Relaxed crystal structures

Ba2CuZrN3 (Cmme), relaxed in r2SCAN:
{"group": "Cmme", "cell": {"a": 8.261, "b": 11.526, "c": 6.211}, "sites": [["Ba", "4a", 0.25, 0, 0], ["Ba", "4f", 0.25, 0.25, 0.5], ["Cu", "4d", 0, 0, 0.5], ["Zr", "4g", 0, 0.25, 0.0988], ["N", "4e", 0.25, 0.25, 0], ["N", "8m", 0, 0.108, 0.2888]]}

Ba2CuZrN3 (P4/nmm), relaxed in r2SCAN:
{"group": "P4/nmm", "origin": 2, "cell": {"a": 4.108, "c": 15.914}, "sites": [["Ba", "2c", 0.25, 0.25, 0.807], ["Ba", "2c", 0.25, 0.25, 0.5752], ["Cu", "2c", 0.25, 0.25, 0.2933], ["Zr", "2c", 0.25, 0.25, 0.0485], ["N", "2a", 0.75, 0.25, 0], ["N", "2c", 0.25, 0.25, 0.1738], ["N", "2c", 0.25, 0.25, 0.4046]]}

Ba2CuZrN3 (C2/m), relaxed in r2SCAN:
{"group": "C2/m", "cell": {"a": 7.707, "b": 11.649, "c": 6.65, "beta": 96.09}, "sites": [["Ba", "4g", 0, 0.2564, 0], ["Ba", "4i", 0.6487, 0, 0.3537], ["Cu", "4f", 0.25, 0.25, 0.5], ["Zr", "4i", 0.1478, 0, 0.1779], ["N", "4i", 0.1251, 0, 0.8697], ["N", "8j", 0.2733, 0.1471, 0.289]]}

Ba2CuZrN3 (P-1), relaxed in r2SCAN:
{"group": "P-1", "cell": {"a": 6.046, "b": 7.393, "c": 7.317, "alpha": 80.5, "beta": 62.03, "gamma": 88.97}, "sites": [["Ba", "2i", 0.1884, 0.8496, 0.3359], ["Ba", "2i", 0.2153, 0.4146, 0.7574], ["Cu", "1a", 0, 0, 0], ["Cu", "1f", 0.5, 0, 0.5], ["Zr", "2i", 0.3917, 0.3113, 0.1467], ["N", "2i", 0.1974, 0.1426, 0.0671], ["N", "2i", 0.2697, 0.5745, 0.1247], ["N", "2i", 0.3681, 0.22, 0.4398]]}

Ba2CuZrN3 (Pmma), relaxed in r2SCAN:
{"group": "Pmma", "cell": {"a": 11.548, "b": 3.998, "c": 6.134}, "sites": [["Ba", "2b", 0, 0.5, 0], ["Ba", "2f", 0.25, 0.5, 0.5114], ["Cu", "2c", 0, 0, 0.5], ["Zr", "2e", 0.25, 0, 0.0829], ["N", "2f", 0.25, 0.5, 0.9439], ["N", "4i", 0.1101, 0, 0.283]]}

Ba2CuZrN3 (Pnma), relaxed in r2SCAN:
{"group": "Pnma", "cell": {"a": 5.918, "b": 14.729, "c": 6.834}, "sites": [["Ba", "8d", 0.4857, 0.1121, 0.0578], ["Cu", "4a", 0, 0, 0], ["Zr", "4c", 0.9581, 0.25, 0.9087], ["N", "8d", 0.0055, 0.1246, 0.0484], ["N", "4c", 0.6129, 0.25, 0.8632]]}

Ba2CuZrN3 (P4mm), relaxed in r2SCAN:
{"group": "P4mm", "cell": {"a": 4.121, "c": 15.82}, "sites": [["N", "2c", 0.5, 0, 0], ["Zr", "1a", 0, 0, 0.047], ["N", "1a", 0, 0, 0.1737], ["Cu", "1a", 0, 0, 0.2923], ["N", "1a", 0, 0, 0.4045], ["Cu", "1a", 0, 0, 0.5223], ["N", "1a", 0, 0, 0.6355], ["Ba", "1b", 0.5, 0.5, 0.1864], ["Ba", "1b", 0.5, 0.5, 0.4197], ["Ba", "1b", 0.5, 0.5, 0.6495], ["Ba", "1a", 0, 0, 0.8046], ["N", "1b", 0.5, 0.5, 0.8253], ["Zr", "1b", 0.5, 0.5, 0.9507]]}

Ba2CuZrN3 (Cmcm), relaxed in r2SCAN:
{"group": "Cmcm", "cell": {"a": 5.705, "b": 71.718, "c": 5.731}, "sites": [["Ba", "4c", 0, 0.0178, 0.25], ["Ba", "4c", 0, 0.4819, 0.25], ["Ba", "4c", 0, 0.8944, 0.25], ["Ba", "4c", 0, 0.6028, 0.25], ["Ba", "4c", 0, 0.3609, 0.25], ["Ba", "4c", 0, 0.6816, 0.25], ["Ba", "4c", 0, 0.8043, 0.25], ["Ba", "4c", 0, 0.2419, 0.25], ["Cu", "8f", 0, 0.1582, 0.0121], ["Cu", "8f", 0, 0.7196, -0.0017], ["Zr", "4c", 0, 0.95, 0.25], ["Zr", "4c", 0, 0.5497, 0.25], ["Zr", "4c", 0, 0.0714, 0.25], ["Zr", "4c", 0, 0.4278, 0.25], ["N", "16h", 0.2529, 0.0608, -0.0018], ["N", "4c", 0, 0.9781, 0.25], ["N", "4c", 0, 0.5217, 0.25], ["N", "4c", 0, 0.0987, 0.25], ["N", "4c", 0, 0.3989, 0.25], ["N", "4c", 0, 0.8564, 0.25], ["N", "4c", 0, 0.1756, 0.25], ["N", "4c", 0, 0.297, 0.25], ["N", "4c", 0, 0.736, 0.25]]}

Ba2CuTiN3 (P4/nmm), relaxed in r2SCAN:
{"group": "P4/nmm", "origin": 2, "cell": {"a": 4, "c": 15.389}, "sites": [["Ba", "2c", 0.25, 0.25, 0.8254], ["Ba", "2c", 0.25, 0.25, 0.5799], ["Cu", "2c", 0.25, 0.25, 0.283], ["Ti", "2c", 0.25, 0.25, 0.0415], ["N", "2a", 0.75, 0.25, 0], ["N", "2c", 0.25, 0.25, 0.1595], ["N", "2c", 0.25, 0.25, 0.3978]]}

Ba2CuTiN3 (Pmma), relaxed in r2SCAN:
{"group": "Pmma", "cell": {"a": 11.336, "b": 3.793, "c": 6.084}, "sites": [["Ba", "2b", 0, 0.5, 0], ["Ba", "2f", 0.25, 0.5, 0.5259], ["Cu", "2c", 0, 0, 0.5], ["Ti", "2e", 0.25, 0, 0.1048], ["N", "2f", 0.25, 0.5, 0.9724], ["N", "4i", 0.1154, 0, 0.2877]]}

Ba2CuZrN3 (P4/nmm), relaxed in r2SCAN+rVV10:
{"group": "P4/nmm", "origin": 2, "cell": {"a": 4.09, "c": 15.869}, "sites": [["Ba", "2c", 0.25, 0.25, 0.8066], ["Ba", "2c", 0.25, 0.25, 0.5753], ["Cu", "2c", 0.25, 0.25, 0.2937], ["Zr", "2c", 0.25, 0.25, 0.0487], ["N", "2a", 0.75, 0.25, 0], ["N", "2c", 0.25, 0.25, 0.1743], ["N", "2c", 0.25, 0.25, 0.405]]}

Ba2CuZrN3 (Pmma), relaxed in r2SCAN+rVV10:
{"group": "Pmma", "cell": {"a": 11.509, "b": 3.982, "c": 6.106}, "sites": [["Ba", "2b", 0, 0.5, 0], ["Ba", "2f", 0.25, 0.5, 0.5098], ["Cu", "2c", 0, 0, 0.5], ["Zr", "2e", 0.25, 0, 0.0805], ["N", "2f", 0.25, 0.5, 0.9415], ["N", "4i", 0.1099, 0, 0.2819]]}

Ba2CuZrN3 (P4/mmm), relaxed in r2SCAN:
{"group": "P4/mmm", "cell": {"a": 4.126, "c": 31.546}, "sites": [["N", "1a", 0, 0, 0], ["Ba", "1c", 0.5, 0.5, 0], ["Cu", "2g", 0, 0, 0.0572], ["N", "2g", 0, 0, 0.1164], ["Ba", "2h", 0.5, 0.5, 0.1127], ["Zr", "2g", 0, 0, 0.1802], ["N", "4i", 0, 0.5, 0.2034], ["Zr", "2h", 0.5, 0.5, 0.2286], ["N", "2h", 0.5, 0.5, 0.2911], ["Ba", "2g", 0, 0, 0.302], ["N", "2g", 0, 0, 0.3853], ["Ba", "2h", 0.5, 0.5, 0.381], ["Cu", "2g", 0, 0, 0.4423], ["N", "1b", 0, 0, 0.5], ["Ba", "1d", 0.5, 0.5, 0.5]]}

Ba2CuZrN3 (Cmce), relaxed in r2SCAN:
{"group": "Cmce", "cell": {"a": 5.841, "b": 30.754, "c": 12.079}, "sites": [["Ba", "8f", 0, 0.0915, 0.1234], ["Ba", "8f", 0, 0.1015, 0.6236], ["Ba", "8f", 0, 0.1869, 0.8595], ["Ba", "8f", 0, 0.22, 0.1496], ["Cu", "8f", 0, 0.1453, 0.3565], ["Cu", "8f", 0, 0.1981, 0.5061], ["Zr", "8f", 0, 0.0207, 0.3735], ["Zr", "8f", 0, 0.0265, 0.8758], ["N", "8d", 0.2483, 0, 0], ["N", "8e", 0.25, 0.4961, 0.25], ["N", "8f", 0, 0.0851, 0.3647], ["N", "8f", 0, 0.0907, 0.8824], ["N", "8f", 0, 0.1912, 0.6569], ["N", "8f", 0, 0.205, 0.3568]]}

Ba2CuZrN3 (P21/c), relaxed in r2SCAN+rVV10:
{"group": "P2_1/c", "cell": {"a": 9.111, "b": 5.804, "c": 12.811, "beta": 124.97}, "sites": [["Ba", "4e", 0.063, 0.2424, 0.1164], ["Ba", "4e", 0.3345, 0.2422, 0.9647], ["Cu", "4e", 0.2174, 0.7443, 0.81], ["Zr", "4e", 0.3704, 0.7, 0.163], ["N", "4e", 0.1224, 0.7425, 0.6402], ["N", "4e", 0.3138, 0.7458, 0.9833], ["N", "4e", 0.396, 0.1528, 0.683]]}
